Relaxed structures: R-3c NdAlO3(11-20) on P3221 SiO2(10-10)

2 cells of NdAlO3(11-20) on 3 of SiO2(10-10), with [1-10-1] along [0001]; the film is strained by +2.1% and −2.5% in the plane and +0.1% along its normal. The learned potential PET-MAD placed the film on the substrate, for up to three pairs of terminations. DFT then relaxed up to 6 Å on each side of the interface, with the rest of the substrate held and the rest of the film rigid, and the same atoms of each slab alone.

The interface (28 Al, 28 Nd, 174 O and 45 Si atoms), relaxed in r2SCAN+rVV10:
275
Lattice="0 5.3827 0 -14.622 0 0 0 0 53.76" pbc="T T F"
O -10.149 4.505 6.722
O -5.275 4.505 6.722
O -0.401 4.505 6.722
Si -9.779 3.753 7.973
Si -4.905 3.753 7.973
Si -0.031 3.753 7.973
O -10.487 2.419 8.515
O -5.613 2.419 8.515
O -0.739 2.419 8.515
O -13.547 4.196 9.069
O -8.673 4.196 9.069
O -3.799 4.196 9.069
O -12.494 1.178 9.659
O -7.62 1.178 9.659
O -2.746 1.178 9.659
Si -11.027 1.794 9.905
Si -6.153 1.794 9.905
Si -1.279 1.794 9.905
Si -13.462 5.38 10.181
Si -8.588 5.38 10.181
Si -3.714 5.38 10.181
O -10.067 0.599 10.412
O -5.193 0.599 10.412
O -0.319 0.599 10.412
O -11.06 2.972 11.008
O -6.186 2.972 11.008
O -1.312 2.972 11.008
O -12.926 4.76 11.565
O -8.052 4.76 11.565
O -3.178 4.76 11.565
Si -12.003 3.579 12.168
Si -7.129 3.579 12.168
Si -2.255 3.579 12.168
O -12.946 2.396 12.732
O -8.072 2.396 12.732
O -3.198 2.396 12.732
O -11.078 4.193 13.333
O -6.204 4.193 13.333
O -1.33 4.193 13.333
O -10.093 1.19 13.901
O -5.219 1.19 13.901
O -0.345 1.19 13.901
Si -13.49 1.794 14.127
Si -8.616 1.794 14.127
Si -3.742 1.794 14.127
Si -11.053 0 14.427
Si -6.179 0 14.427
Si -1.305 0 14.427
O -12.53 0.604 14.653
O -7.656 0.604 14.653
O -2.782 0.604 14.653
O -13.515 2.984 15.221
O -8.641 2.984 15.221
O -3.767 2.984 15.221
O -10.51 4.779 15.819
O -5.636 4.779 15.819
O -0.762 4.779 15.819
Si -14.449 3.588 16.387
Si -9.575 3.588 16.387
Si -4.701 3.588 16.387
O -10.51 2.398 16.956
O -5.636 2.398 16.956
O -0.762 2.398 16.956
O -13.515 4.193 17.554
O -8.641 4.193 17.554
O -3.767 4.193 17.554
O -12.53 1.19 18.122
O -7.656 1.19 18.122
O -2.782 1.19 18.122
Si -11.053 1.794 18.348
Si -6.179 1.794 18.348
Si -1.305 1.794 18.348
Si -13.49 0 18.648
Si -8.616 0 18.648
Si -3.742 0 18.648
O -10.093 0.604 18.874
O -5.219 0.604 18.874
O -0.345 0.604 18.874
O -11.078 2.984 19.442
O -6.204 2.984 19.442
O -1.33 2.984 19.442
O -12.947 4.779 20.04
O -8.073 4.779 20.04
O -3.199 4.779 20.04
Si -12.012 3.588 20.608
Si -7.138 3.588 20.608
Si -2.264 3.588 20.608
O -12.947 2.398 21.177
O -8.073 2.398 21.177
O -3.199 2.398 21.177
O -11.078 4.193 21.775
O -6.204 4.193 21.775
O -1.33 4.193 21.775
O -10.093 1.19 22.343
O -5.219 1.19 22.343
O -0.345 1.19 22.343
Si -13.49 1.794 22.569
Si -8.616 1.794 22.569
Si -3.742 1.794 22.569
Si -11.065 0.015 22.833
Si -1.285 0 22.866
Si -6.147 5.371 22.893
O -12.548 0.575 23.043
O -7.635 0.606 23.085
O -2.767 0.6 23.089
O -3.851 2.943 23.664
O -13.526 2.862 23.775
O -8.703 2.908 23.785
O -10.486 4.835 24.196
O -0.584 4.81 24.188
O -5.557 4.788 24.289
Si -4.671 3.562 24.905
Si -14.325 3.685 24.909
Si -9.451 3.842 24.885
O -5.69 2.579 25.688
O -8.438 4.76 25.758
O -0.712 2.875 25.853
O -3.471 3.872 25.941
O -13.215 4.228 25.941
O -1.932 0.702 26.033
O -10.359 3.076 25.968
O -11.865 0.964 26.123
O -4.286 0.709 26.801
Si -2.983 5.127 26.808
Si -12.921 0.055 26.942
Si -1.021 1.701 26.891
Si -5.546 1.672 27.046
Si -10.97 2.005 26.967
Si -8.399 0.141 27.172
O -7.058 1.037 27.217
O -14.26 0.917 27.288
O -9.649 1.186 27.546
O -2.217 4.78 28.19
O -11.852 2.373 28.255
O -1.585 2.094 28.367
O -5.264 2.39 28.434
O -12.421 5.053 28.433
O -8.466 4.617 28.472
O -5.23 5.137 28.974
O -14.307 3.522 29.63
Al -12.407 3.569 29.61
Al -1.623 3.571 29.589
Nd -14.345 0.907 29.843
Nd -3.422 0.915 29.776
Al -5.192 3.576 29.82
Nd -10.688 0.778 29.936
O -10.581 3.783 29.887
Nd -6.871 0.863 29.956
O -3.376 3.393 29.993
Al -8.785 3.656 29.972
O -7.035 3.296 30.111
O -12.429 2.114 30.913
O -1.505 5.026 30.861
O -5.096 1.988 31.097
O -9.059 2.203 31.109
O -12.507 4.833 31.119
O -8.773 4.999 31.143
O -1.461 2.285 31.15
O -5.194 4.66 31.446
O -14.307 0.864 32.296
Nd -14.34 3.544 32.334
Al -1.495 0.849 32.436
O -7.016 0.974 32.425
Nd -3.332 3.48 32.409
Al -12.526 0.834 32.464
Al -5.176 0.812 32.526
Al -8.822 0.857 32.502
Nd -10.698 3.544 32.461
Nd -6.97 3.504 32.526
O -10.692 0.777 32.552
O -3.315 0.802 32.585
O -12.59 2.293 33.665
O -5.235 2.286 33.743
O -1.365 4.774 33.654
O -8.808 2.151 33.843
O -8.726 4.844 33.764
O -1.4 2.098 33.86
O -12.616 4.968 33.855
O -5.321 5.02 33.961
O -10.666 3.548 34.928
O -3.355 3.548 34.928
Nd -14.323 0.856 35.136
Nd -10.669 0.856 35.123
Nd -7.013 0.856 35.136
Nd -3.358 0.856 35.123
Al -12.494 3.546 35.129
Al -8.839 3.546 35.13
Al -5.183 3.546 35.129
Al -1.528 3.546 35.13
O -14.322 3.541 35.33
O -7.011 3.541 35.33
O -12.382 2.189 36.418
O -5.071 2.189 36.418
O -8.945 4.903 36.418
O -1.634 4.903 36.418
O -8.95 2.211 36.501
O -1.639 2.211 36.501
O -12.386 4.879 36.502
O -5.074 4.879 36.502
O -14.322 0.857 37.589
O -7.011 0.857 37.589
Al -12.494 0.855 37.791
Al -8.839 0.855 37.791
Al -5.183 0.855 37.791
Al -1.528 0.855 37.791
Nd -14.324 3.548 37.785
Nd -10.668 3.547 37.797
Nd -7.013 3.548 37.785
Nd -3.357 3.547 37.797
O -10.667 0.85 37.991
O -3.356 0.85 37.991
O -12.601 2.212 39.079
O -5.29 2.212 39.079
O -8.726 4.88 39.079
O -1.415 4.88 39.079
O -8.73 2.188 39.163
O -1.419 2.188 39.163
O -12.606 4.903 39.162
O -5.295 4.903 39.162
O -10.666 3.548 40.251
O -3.355 3.548 40.251
Nd -10.669 0.856 40.446
Nd -3.358 0.856 40.446
Nd -14.323 0.856 40.459
Nd -7.013 0.856 40.459
Al -12.494 3.546 40.452
Al -8.839 3.546 40.452
Al -5.183 3.546 40.452
Al -1.528 3.546 40.452
O -14.322 3.541 40.653
O -7.011 3.541 40.653
O -12.383 2.118 41.707
O -5.072 2.118 41.707
O -8.944 4.974 41.707
O -1.633 4.974 41.707
O -8.943 2.277 41.89
O -1.632 2.277 41.89
O -12.393 4.816 41.89
O -5.082 4.816 41.89
O -14.322 0.856 43.024
O -7.011 0.856 43.024
Nd -14.325 3.549 43.13
Nd -7.014 3.549 43.13
Al -12.488 0.858 43.157
Al -8.845 0.853 43.157
Al -5.177 0.858 43.157
Al -1.534 0.853 43.157
Nd -10.669 3.548 43.173
Nd -3.357 3.548 43.173
O -10.667 0.852 43.296
O -3.356 0.852 43.296
O -12.565 2.317 44.305
O -5.254 2.317 44.305
O -8.765 4.777 44.306
O -1.454 4.777 44.306
O -8.774 2.141 44.711
O -1.463 2.141 44.711
O -12.56 4.953 44.712
O -5.25 4.953 44.712
Al -12.516 3.317 45.813
Al -5.205 3.317 45.813
Al -8.818 3.777 45.814
Al -1.507 3.777 45.814
Nd -10.668 0.857 45.882
Nd -3.357 0.857 45.882
O -10.668 3.546 45.889
O -3.357 3.546 45.889
Nd -14.325 0.857 45.955
Nd -7.014 0.857 45.955
O -14.323 3.546 46.068
O -7.012 3.546 46.068
O -12.467 1.833 46.904
O -5.156 1.833 46.904
O -8.868 5.258 46.907
O -1.557 5.258 46.907

The strained slab of R-3c NdAlO3(11-20) alone (28 Al, 28 Nd and 84 O atoms), relaxed in r2SCAN+rVV10:
140
Lattice="0 5.3827 0 -14.622 0 0 0 0 32" pbc="T T F"
O -8.851 1.841 6.979
O -1.54 1.841 6.979
O -12.579 5.302 6.979
O -5.268 5.302 6.979
O -10.714 3.574 7.786
O -3.403 3.574 7.786
Nd -10.714 0.879 7.926
Nd -3.403 0.879 7.926
Nd -14.37 0.881 7.999
Nd -7.059 0.881 7.999
Al -8.916 3.335 8.025
Al -1.605 3.335 8.025
O -14.37 3.569 8.024
O -7.059 3.569 8.024
Al -12.513 3.808 8.025
Al -5.202 3.808 8.025
O -12.452 2.118 9.09
O -5.141 2.118 9.09
O -8.973 5.025 9.09
O -1.662 5.025 9.09
O -8.983 2.395 9.571
O -1.672 2.395 9.571
O -12.451 4.747 9.571
O -5.14 4.747 9.571
O -14.37 0.884 10.47
O -7.059 0.884 10.47
Nd -14.37 3.571 10.639
Nd -7.059 3.571 10.639
Al -12.55 0.875 10.662
Al -8.88 0.885 10.662
Al -5.239 0.875 10.662
Al -1.569 0.885 10.662
Nd -10.715 3.572 10.693
Nd -3.404 3.572 10.693
O -10.715 0.875 10.827
O -3.404 0.875 10.827
O -12.66 2.343 11.873
O -5.349 2.343 11.873
O -8.763 4.799 11.873
O -1.452 4.799 11.873
O -8.758 2.092 12.129
O -1.447 2.092 12.129
O -12.677 5.05 12.129
O -5.366 5.05 12.129
O -10.714 3.574 13.137
O -3.404 3.574 13.137
Nd -14.372 0.881 13.345
Nd -10.717 0.882 13.332
Nd -7.061 0.881 13.345
Nd -3.406 0.882 13.332
Al -12.542 3.572 13.338
Al -8.887 3.572 13.339
Al -5.231 3.572 13.338
Al -1.576 3.572 13.339
O -14.37 3.567 13.539
O -7.059 3.567 13.539
O -12.43 2.215 14.627
O -5.119 2.215 14.627
O -8.993 4.929 14.627
O -1.682 4.929 14.627
O -8.998 2.237 14.71
O -1.687 2.237 14.71
O -12.434 4.905 14.711
O -5.123 4.905 14.711
O -14.37 0.882 15.798
O -7.059 0.882 15.798
Al -12.542 0.88 16
Al -8.887 0.88 15.999
Al -5.231 0.88 16
Al -1.576 0.88 15.999
Nd -14.372 3.574 15.994
Nd -10.716 3.573 16.006
Nd -7.061 3.574 15.994
Nd -3.405 3.573 16.006
O -10.715 0.876 16.2
O -3.404 0.876 16.2
O -12.649 2.237 17.288
O -5.338 2.237 17.288
O -8.774 4.906 17.288
O -1.463 4.906 17.288
O -8.778 2.214 17.372
O -1.467 2.214 17.372
O -12.654 4.928 17.371
O -5.343 4.928 17.371
O -10.714 3.574 18.459
O -3.404 3.574 18.459
Nd -14.372 0.881 18.668
Nd -10.717 0.882 18.655
Nd -7.061 0.881 18.668
Nd -3.406 0.882 18.655
Al -12.542 3.572 18.661
Al -8.887 3.572 18.661
Al -5.231 3.572 18.661
Al -1.576 3.572 18.661
O -14.37 3.567 18.861
O -7.059 3.567 18.861
O -12.431 2.143 19.916
O -5.12 2.143 19.916
O -8.992 5 19.916
O -1.681 5 19.916
O -8.991 2.302 20.099
O -1.68 2.302 20.099
O -12.442 4.842 20.099
O -5.131 4.842 20.099
O -14.371 0.882 21.233
O -7.06 0.882 21.233
Nd -14.373 3.575 21.339
Nd -7.062 3.575 21.339
Al -12.536 0.884 21.366
Al -8.893 0.878 21.366
Al -5.225 0.884 21.366
Al -1.582 0.878 21.366
Nd -10.717 3.574 21.382
Nd -3.406 3.574 21.382
O -10.715 0.878 21.505
O -3.404 0.878 21.505
O -12.613 2.343 22.515
O -5.302 2.343 22.515
O -8.813 4.802 22.515
O -1.502 4.802 22.515
O -8.822 2.167 22.92
O -1.511 2.167 22.92
O -12.609 4.979 22.921
O -5.298 4.979 22.921
Al -12.564 3.342 24.022
Al -5.253 3.342 24.022
Al -8.866 3.802 24.023
Al -1.555 3.802 24.023
Nd -10.716 0.882 24.091
Nd -3.405 0.882 24.091
O -10.716 3.572 24.098
O -3.405 3.572 24.098
Nd -14.373 0.883 24.164
Nd -7.062 0.883 24.164
O -14.371 3.572 24.277
O -7.06 3.572 24.277
O -12.515 1.859 25.113
O -5.204 1.859 25.113
O -8.916 5.283 25.116
O -1.605 5.283 25.116

The interface (28 Al, 28 Nd, 174 O and 45 Si atoms), relaxed in r2SCAN+rVV10:
275
Lattice="0 5.3827 0 -14.622 0 0 0 0 53.76" pbc="T T F"
O -13.638 3.945 7.099
O -8.764 3.945 7.099
O -3.89 3.945 7.099
O -11.87 0.761 7.338
O -6.996 0.761 7.338
O -2.122 0.761 7.338
Si -13.154 5.165 7.888
Si -8.28 5.165 7.888
Si -3.406 5.165 7.888
Si -10.784 1.584 8.106
Si -5.91 1.584 8.106
Si -1.036 1.584 8.106
O -14.216 1.032 8.195
O -9.342 1.032 8.195
O -4.468 1.032 8.195
O -11.064 2.802 9.05
O -6.19 2.802 9.05
O -1.316 2.802 9.05
O -12.652 4.863 9.453
O -7.778 4.863 9.453
O -2.904 4.863 9.453
Si -11.986 3.586 10.148
Si -7.112 3.586 10.148
Si -2.238 3.586 10.148
O -12.996 2.469 10.723
O -8.122 2.469 10.723
O -3.248 2.469 10.723
O -11.05 4.16 11.334
O -6.176 4.16 11.334
O -1.302 4.16 11.334
O -10.09 1.18 11.857
O -5.216 1.18 11.857
O -0.342 1.18 11.857
Si -13.493 1.802 12.102
Si -8.619 1.802 12.102
Si -3.745 1.802 12.102
Si -11.053 0 12.403
Si -6.179 0 12.403
Si -1.305 0 12.403
O -12.53 0.604 12.629
O -7.656 0.604 12.629
O -2.782 0.604 12.629
O -13.515 2.984 13.197
O -8.641 2.984 13.197
O -3.767 2.984 13.197
O -10.51 4.779 13.795
O -5.636 4.779 13.795
O -0.762 4.779 13.795
Si -14.449 3.588 14.364
Si -9.575 3.588 14.364
Si -4.701 3.588 14.364
O -10.51 2.398 14.932
O -5.636 2.398 14.932
O -0.762 2.398 14.932
O -13.515 4.193 15.53
O -8.641 4.193 15.53
O -3.767 4.193 15.53
O -12.53 1.19 16.098
O -7.656 1.19 16.098
O -2.782 1.19 16.098
Si -11.053 1.794 16.324
Si -6.179 1.794 16.324
Si -1.305 1.794 16.324
Si -13.49 0 16.624
Si -8.616 0 16.624
Si -3.742 0 16.624
O -10.093 0.604 16.85
O -5.219 0.604 16.85
O -0.345 0.604 16.85
O -11.078 2.984 17.418
O -6.204 2.984 17.418
O -1.33 2.984 17.418
O -12.947 4.779 18.016
O -8.073 4.779 18.016
O -3.199 4.779 18.016
Si -12.012 3.588 18.585
Si -7.138 3.588 18.585
Si -2.264 3.588 18.585
O -12.947 2.398 19.153
O -8.073 2.398 19.153
O -3.199 2.398 19.153
O -11.078 4.193 19.751
O -6.204 4.193 19.751
O -1.33 4.193 19.751
O -10.093 1.19 20.319
O -5.219 1.19 20.319
O -0.345 1.19 20.319
Si -13.49 1.794 20.545
Si -8.616 1.794 20.545
Si -3.742 1.794 20.545
Si -11.053 0 20.845
Si -6.179 0 20.845
Si -1.305 0 20.845
O -12.53 0.604 21.071
O -7.656 0.604 21.071
O -2.782 0.604 21.071
O -13.515 2.984 21.64
O -8.641 2.984 21.64
O -3.767 2.984 21.64
O -10.497 4.791 22.237
O -5.623 4.784 22.233
O -0.764 4.777 22.241
Si -14.45 3.583 22.8
Si -4.738 3.556 22.793
Si -9.465 3.699 22.832
O -5.726 2.364 23.292
O -0.755 2.377 23.352
O -10.307 2.611 23.668
O -8.438 4.457 23.827
O -13.487 4.19 23.941
O -3.827 4.046 24.027
O -12.406 1.246 24.335
O -2.653 0.89 24.46
Si -1.271 1.675 24.705
Si -6.108 1.893 24.792
Si -13.329 0.06 24.943
O -7.631 1.357 24.923
Si -10.995 1.823 24.886
Si -8.549 0.038 25.12
O -5.227 0.579 25.148
Si -3.758 5.278 25.089
O -10.058 0.567 25.326
O -0.166 0.652 25.291
O -6.002 3.262 25.686
O -1.52 2.821 25.815
O -11.215 2.758 26.187
O -12.582 4.947 26.263
O -8.126 4.561 26.446
O -3.315 4.582 26.518
O -3.879 1.908 26.838
Si -2.778 3.049 26.812
Si -6.717 3.924 26.985
Si -11.831 3.876 27.184
O -6.193 5.141 28.001
O -6.622 2.715 28.096
O -12.854 3.155 28.248
O -10.795 4.655 28.202
O -2.157 2.902 28.322
O -9.756 2.258 28.532
O -13.625 0.316 28.559
Nd -4.523 1.327 28.916
Nd -11.695 1.263 29.347
Nd -8.019 1.199 29.384
O -4.348 3.81 29.359
Nd -0.665 1.409 29.492
Al -9.767 3.818 29.456
Al -6.17 3.933 29.531
Al -13.659 4.179 29.52
Al -2.591 4.004 29.694
O -8.047 4.165 29.704
O -0.767 4.219 29.849
O -2.793 0.346 30.329
O -6.136 2.471 30.657
O -13.405 2.568 30.687
O -10.135 5.368 30.67
O -6.023 5.203 30.867
O -10.094 2.8 30.963
O -13.18 5.159 30.993
O -2.588 2.927 31.118
O -8.071 1.223 31.84
O -0.715 1.186 31.881
Al -13.489 1.268 32.139
Al -9.887 1.279 32.107
Al -6.208 1.259 32.076
Al -2.574 1.334 32.098
Nd -8.061 3.991 32.147
Nd -11.659 3.958 32.245
Nd -4.454 3.956 32.172
Nd -0.674 3.979 32.243
O -11.689 1.35 32.44
O -4.381 1.319 32.4
O -2.445 5.194 33.316
O -13.682 2.678 33.43
O -6.374 2.7 33.377
O -9.73 5.241 33.407
O -6.37 0.002 33.529
O -13.657 0.019 33.584
O -9.671 2.541 33.561
O -2.368 2.481 33.621
O -11.69 3.968 34.624
O -4.378 3.968 34.624
Nd -11.692 1.276 34.819
Nd -8.036 1.276 34.832
Nd -4.381 1.276 34.819
Nd -0.725 1.276 34.832
Al -13.517 3.966 34.825
Al -9.862 3.966 34.826
Al -6.206 3.966 34.825
Al -2.551 3.966 34.826
O -8.034 3.962 35.026
O -0.723 3.962 35.026
O -13.405 2.609 36.114
O -6.094 2.609 36.114
O -9.968 5.323 36.114
O -2.657 5.323 36.114
O -9.973 2.631 36.197
O -2.662 2.631 36.197
O -13.409 5.3 36.198
O -6.098 5.3 36.198
O -8.034 1.277 37.285
O -0.723 1.277 37.285
Al -13.517 1.275 37.487
Al -9.862 1.275 37.487
Al -6.206 1.275 37.487
Al -2.551 1.275 37.487
Nd -11.691 3.967 37.494
Nd -8.036 3.968 37.481
Nd -4.38 3.967 37.494
Nd -0.725 3.968 37.481
O -11.69 1.27 37.688
O -4.379 1.27 37.688
O -13.624 2.632 38.776
O -6.313 2.632 38.776
O -9.749 5.3 38.775
O -2.438 5.3 38.775
O -9.753 2.608 38.859
O -2.442 2.608 38.859
O -13.629 5.323 38.858
O -6.318 5.323 38.858
O -11.69 3.968 39.947
O -4.378 3.968 39.947
Nd -11.692 1.277 40.142
Nd -4.381 1.277 40.142
Al -13.517 3.966 40.148
Al -9.862 3.966 40.148
Al -6.206 3.966 40.148
Al -2.551 3.966 40.148
Nd -8.036 1.276 40.155
Nd -0.725 1.276 40.155
O -8.034 3.962 40.349
O -0.723 3.962 40.349
O -9.967 0.012 41.404
O -2.656 0.012 41.404
O -13.406 2.538 41.403
O -6.095 2.538 41.403
O -9.966 2.697 41.587
O -2.655 2.697 41.587
O -13.417 5.236 41.586
O -6.106 5.236 41.586
O -8.034 1.276 42.72
O -0.724 1.276 42.72
Nd -8.037 3.969 42.826
Nd -0.726 3.969 42.826
Al -13.511 1.278 42.854
Al -9.868 1.273 42.853
Al -6.2 1.278 42.854
Al -2.557 1.273 42.853
Nd -11.692 3.968 42.869
Nd -4.381 3.968 42.869
O -11.69 1.272 42.992
O -4.379 1.272 42.992
O -13.589 2.737 44.002
O -6.277 2.737 44.002
O -9.788 5.197 44.003
O -2.477 5.197 44.003
O -9.797 2.562 44.407
O -2.486 2.562 44.407
O -13.584 5.373 44.408
O -6.273 5.373 44.408
Al -13.539 3.737 45.509
Al -6.228 3.737 45.509
Al -9.841 4.197 45.51
Al -2.53 4.197 45.51
Nd -11.691 1.277 45.579
Nd -4.38 1.277 45.579
O -11.691 3.966 45.585
O -4.38 3.966 45.585
Nd -8.037 1.277 45.651
Nd -0.726 1.277 45.651
O -8.035 3.966 45.764
O -0.724 3.966 45.764
O -9.891 0.295 46.603
O -2.58 0.295 46.603
O -13.49 2.253 46.601
O -6.179 2.253 46.601
